Relaxed structures from a DFT study of an O vacancy holding one H in amorphous In-Ga-Zn oxide (In:Ga:Zn = 1:4:1)

They can include metastable forms and reference structures, such as a clean host or a free molecule. Learned potentials proposed many of the starting structures, and made any amorphous part.

A periodic cell (Ga48HIn12O101Zn12, charge +1), relaxed in r2SCAN:
174
Lattice="12.8 0 0 0 12.8 0 0 0 12.8" pbc="T T T"
O 8.591 12.789 0.145
O 7.456 4.52 0.206
O 5.486 0.114 0.323
Zn 11.965 5.698 0.294
O 8.421 9.883 0.342
O 11.094 10.743 0.343
O 4.904 3.895 0.44
O 2.731 5.98 0.374
O 0.001 3.915 0.466
O 11.764 1.24 0.593
Ga 5.392 1.999 0.639
Ga 1.658 10.683 0.62
O 9.588 2.945 0.7
In 6.995 11.435 0.678
Zn 1.717 7.629 0.899
Ga 2.703 0.815 1.233
O 10.329 5.532 1.232
O 10.747 8.32 1.295
Ga 4.341 8.86 1.345
Zn 1.488 4.671 1.376
Zn 8.799 1.347 1.458
O 7.848 6.791 1.46
Ga 9.78 9.919 1.594
O 2.905 11.849 1.604
O 2.577 9.21 1.673
O 6.86 2.187 1.838
In 4.271 5.402 1.774
O 0.39 6.455 1.789
O 5.739 10.016 1.848
Ga 7.132 4.115 1.992
O 4.132 1.65 2.103
O 1.481 1.873 2.122
Ga 10.167 3.958 2.126
Ga 9.569 7.072 2.067
O 4.982 7.305 2.064
Ga 12.461 1.741 2.226
O 0.587 10.976 2.331
Zn 6.774 8.008 2.498
O 7.196 12.136 2.692
O 2.681 4.434 2.915
O 8.719 8.781 2.899
O 10.091 11.211 2.915
O 11.575 3.175 3.092
O 8.607 4.152 3.115
O 5.738 4.627 3.094
Ga 2.173 11.425 3.236
In 5.804 0.95 3.348
O 9.448 1.114 3.323
Ga 11.889 11.367 3.289
Ga 12.397 6.892 3.385
O 12.094 0.445 3.482
O 10.548 6.612 3.689
Ga 6.085 10.663 3.666
In 2.745 2.395 3.861
O 0.154 8.555 3.92
Ga 8.704 12.269 3.865
O 6.242 8.859 4.247
O 4.966 12.032 4.214
O 2.855 10.232 4.432
O 2.162 0.096 4.453
Zn 8.309 2.897 4.496
Zn 2.338 5.558 4.547
O 3.117 7.339 4.456
Zn 12.525 3.992 4.57
Ga 1.909 8.682 4.605
Ga 10.881 1.151 4.739
O 4.722 2.376 4.662
O 0.381 5.805 4.702
Ga 8.619 9.221 4.673
O 7.36 1.195 4.942
Ga 5.285 4.339 4.89
O 7.732 10.898 4.853
O 12.477 11.075 5.031
O 1.236 2.937 5.18
O 10.379 9.55 5.18
Ga 9.945 6.632 5.454
In 4.947 7.796 5.464
O 6.002 6.009 5.589
Ga 12.125 9.146 5.596
Ga 0.683 12.552 5.592
O 9.879 2.446 5.66
O 3.623 4.651 5.75
O 8.432 7.669 5.749
O 9.776 12.592 5.676
O 6.783 3.603 5.838
In 3.649 11.656 5.876
O 12.283 1.072 6.078
O 9.214 5.06 6.108
O 11.426 7.322 6.318
O 1.056 8.846 6.299
In 5.839 1.7 6.423
Ga 8.625 1.039 6.543
Ga 7.395 5.235 6.529
O 5.27 10.38 6.464
O 12.025 4.234 6.594
Zn 10.21 10.907 6.572
Ga 0.488 2.591 6.9
Ga 12.661 6.034 6.871
Ga 6.98 11.085 6.92
O 1.693 11.706 6.917
O 4.217 0.505 7.039
O 3.745 8.348 7.133
Ga 10.126 3.611 7.156
O 1.685 6.266 7.206
O 8.54 10.058 7.244
O 7.233 0.056 7.28
Ga 2.993 4.915 7.472
Ga 8.021 8.313 7.503
Ga 2.029 8.044 7.672
O 11.754 10.119 7.663
O 8.618 2.408 7.843
O 6.275 7.882 7.769
H 0.822 1.382 8.039
O 1.817 3.553 7.955
Ga 5.076 9.317 8.103
Ga 0.732 10.749 8.165
O 11.384 2.497 8.41
O 7.35 5.393 8.366
O 5.733 2.248 8.495
O 10.184 4.837 8.644
O 12.447 7.012 8.667
O 9.193 7.528 8.654
O 6.396 10.549 8.694
Ga 4.37 0.969 8.796
In 11.018 8.486 8.807
O 3.992 5.44 8.876
Zn 5.697 6.25 8.929
O 1.612 9.331 8.96
In 12.126 0.797 9.326
Ga 7.426 2.255 9.301
Ga 8.825 5.83 9.398
Ga 11.379 3.909 9.632
O 0.497 11.939 9.56
O 2.893 1.596 9.698
Ga 1.56 3.175 9.761
O 4.496 8.851 9.794
O 0.243 4.591 9.97
Ga 6.733 11.78 9.974
O 4.971 12.58 10.048
O 7.739 0.619 10.108
Ga 0.42 6.416 10.228
O 2.12 7.059 10.415
O 8.477 11.086 10.499
O 7.749 3.478 10.645
O 10.439 9.047 10.749
O 0.397 1.988 10.756
In 2.639 9.092 10.847
O 10.885 0.157 10.976
O 5.653 5.75 11.032
Zn 1.737 12.614 10.957
O 2.689 3.857 11.091
In 3.555 5.772 11.142
Ga 3.67 2.343 11.238
O 10.719 3.377 11.236
O 9.034 5.771 11.21
O 7.338 8.232 11.174
Ga 5.668 9 11.214
Ga 9.071 12.712 11.192
Ga 8.729 9.489 11.339
O 5.472 2.319 11.463
O 5.982 10.816 11.609
O 2.955 11.053 11.643
Ga 6.181 4.08 11.675
O 12.215 6.891 11.663
Ga 4.48 12.096 11.798
Ga 9.064 3.995 11.985
O 3.046 0.92 12.236
Ga 12.13 2.622 12.184
O 4.291 8.475 12.317
In 11.777 8.851 12.34
Zn 7.658 6.632 12.353
O 1.05 9.151 12.393
O 0.738 12.109 12.555
Ga 11.743 12.33 12.565

A periodic cell (Ga48HIn12O101Zn12, charge +1), relaxed in HSE06:
174
Lattice="12.8 0 0 0 12.8 0 0 0 12.8" pbc="T T T"
O 8.56 12.797 0.141
O 7.463 4.516 0.21
O 5.462 0.105 0.318
Zn 11.96 5.694 0.301
O 2.759 5.978 0.361
O 8.417 9.911 0.354
O 11.096 10.737 0.351
O 0.026 3.923 0.457
O 4.938 3.891 0.477
O 11.792 1.24 0.59
Ga 5.381 1.986 0.645
Ga 1.642 10.67 0.631
O 9.578 2.931 0.698
In 6.979 11.446 0.684
Zn 1.73 7.625 0.877
Ga 2.706 0.805 1.229
O 10.335 5.523 1.25
O 10.736 8.315 1.283
Ga 4.346 8.87 1.339
Zn 1.505 4.695 1.362
Zn 8.781 1.343 1.473
O 7.861 6.81 1.45
Ga 9.779 9.908 1.593
O 2.888 11.841 1.597
O 2.581 9.208 1.659
O 6.842 2.172 1.847
In 4.289 5.411 1.766
O 0.395 6.469 1.778
O 5.74 10.024 1.853
Ga 7.116 4.09 1.987
O 4.983 7.311 2.046
O 4.131 1.629 2.11
O 1.486 1.852 2.13
Ga 10.158 3.941 2.12
Ga 9.573 7.065 2.07
Ga 12.466 1.732 2.234
O 0.589 10.965 2.342
Zn 6.776 8.008 2.502
O 7.193 12.144 2.693
O 2.706 4.44 2.895
O 8.727 8.771 2.91
O 10.105 11.18 2.925
O 11.574 3.167 3.08
O 8.597 4.125 3.1
O 5.745 4.645 3.097
Ga 2.175 11.427 3.235
O 9.449 1.08 3.335
Ga 11.897 11.362 3.3
In 5.809 0.951 3.367
Ga 12.404 6.881 3.381
O 12.081 0.437 3.481
O 10.554 6.618 3.689
Ga 6.09 10.662 3.668
In 2.766 2.412 3.828
Ga 8.72 12.237 3.844
O 0.159 8.541 3.927
O 6.218 8.862 4.249
O 4.979 12.032 4.219
O 2.854 10.24 4.432
O 2.16 0.083 4.452
Zn 8.307 2.939 4.539
Zn 2.337 5.559 4.528
O 3.109 7.348 4.455
Zn 12.526 3.984 4.563
Ga 1.909 8.693 4.601
O 4.72 2.391 4.657
O 0.385 5.78 4.667
Ga 8.64 9.216 4.678
Ga 10.876 1.132 4.753
O 7.747 10.885 4.829
Ga 5.289 4.362 4.888
O 7.345 1.234 4.956
O 12.474 11.07 5.041
O 1.268 2.947 5.144
O 10.389 9.534 5.208
In 4.934 7.787 5.444
Ga 9.957 6.619 5.453
O 6.014 6.03 5.588
Ga 12.131 9.12 5.594
Ga 0.688 12.542 5.59
O 9.887 2.44 5.663
O 3.637 4.694 5.746
O 9.777 12.59 5.696
O 6.765 3.627 5.847
O 8.451 7.667 5.755
In 3.653 11.668 5.869
O 12.315 1.088 6.058
O 9.218 5.05 6.106
O 11.451 7.288 6.301
O 1.062 8.862 6.295
In 5.828 1.722 6.425
Ga 8.603 1.03 6.524
Ga 7.401 5.25 6.53
O 5.259 10.398 6.486
O 12.06 4.205 6.63
Zn 10.213 10.899 6.586
Ga 0.547 2.614 6.855
Ga 12.647 6.015 6.937
Ga 6.965 11.088 6.938
O 1.697 11.705 6.916
O 4.219 0.515 7.027
O 3.764 8.335 7.123
Ga 10.114 3.574 7.18
O 1.669 6.281 7.228
O 8.521 10.06 7.225
O 7.216 0.056 7.264
Ga 3.004 4.948 7.465
Ga 8.03 8.315 7.502
Ga 2.044 8.061 7.653
O 11.751 10.114 7.697
O 8.575 2.409 7.814
O 6.294 7.888 7.795
O 1.869 3.558 7.934
H 0.79 1.466 8.058
Ga 5.085 9.309 8.102
Ga 0.731 10.751 8.162
O 7.369 5.412 8.361
O 5.726 2.243 8.492
O 11.266 2.457 8.47
O 10.193 4.832 8.637
O 12.416 7.013 8.689
O 9.214 7.544 8.651
O 6.398 10.549 8.704
Ga 4.367 0.965 8.784
In 11.022 8.506 8.849
O 3.992 5.478 8.867
Zn 5.714 6.246 8.944
O 1.621 9.334 8.952
In 12.096 0.811 9.347
Ga 7.419 2.245 9.295
Ga 8.848 5.843 9.382
O 0.483 11.974 9.525
Ga 11.372 3.895 9.639
O 2.89 1.588 9.686
Ga 1.56 3.169 9.728
O 4.494 8.867 9.792
O 0.242 4.591 9.915
Ga 6.735 11.781 9.976
O 4.978 12.589 10.042
O 7.748 0.61 10.092
Ga 0.413 6.41 10.234
O 2.108 7.059 10.443
O 8.478 11.086 10.506
O 0.379 2.011 10.74
O 7.734 3.443 10.661
O 10.434 9.049 10.776
In 2.642 9.091 10.843
O 10.874 0.15 10.993
O 5.63 5.722 11.036
Zn 1.726 12.58 10.951
O 2.689 3.85 11.06
In 3.543 5.757 11.117
Ga 3.649 2.328 11.226
O 9.014 5.752 11.192
O 7.334 8.248 11.193
Ga 5.667 9.017 11.208
Ga 9.061 12.71 11.201
O 10.737 3.418 11.267
Ga 8.722 9.5 11.359
O 5.442 2.325 11.485
O 5.986 10.828 11.605
O 2.956 11.056 11.611
Ga 6.177 4.071 11.692
O 12.212 6.889 11.666
Ga 4.478 12.093 11.78
Ga 9.052 3.98 11.98
O 3.025 0.922 12.235
Ga 12.144 2.631 12.192
O 4.292 8.51 12.313
Zn 7.674 6.631 12.35
In 11.779 8.845 12.351
O 1.045 9.151 12.385
O 0.727 12.078 12.545
Ga 11.74 12.325 12.571
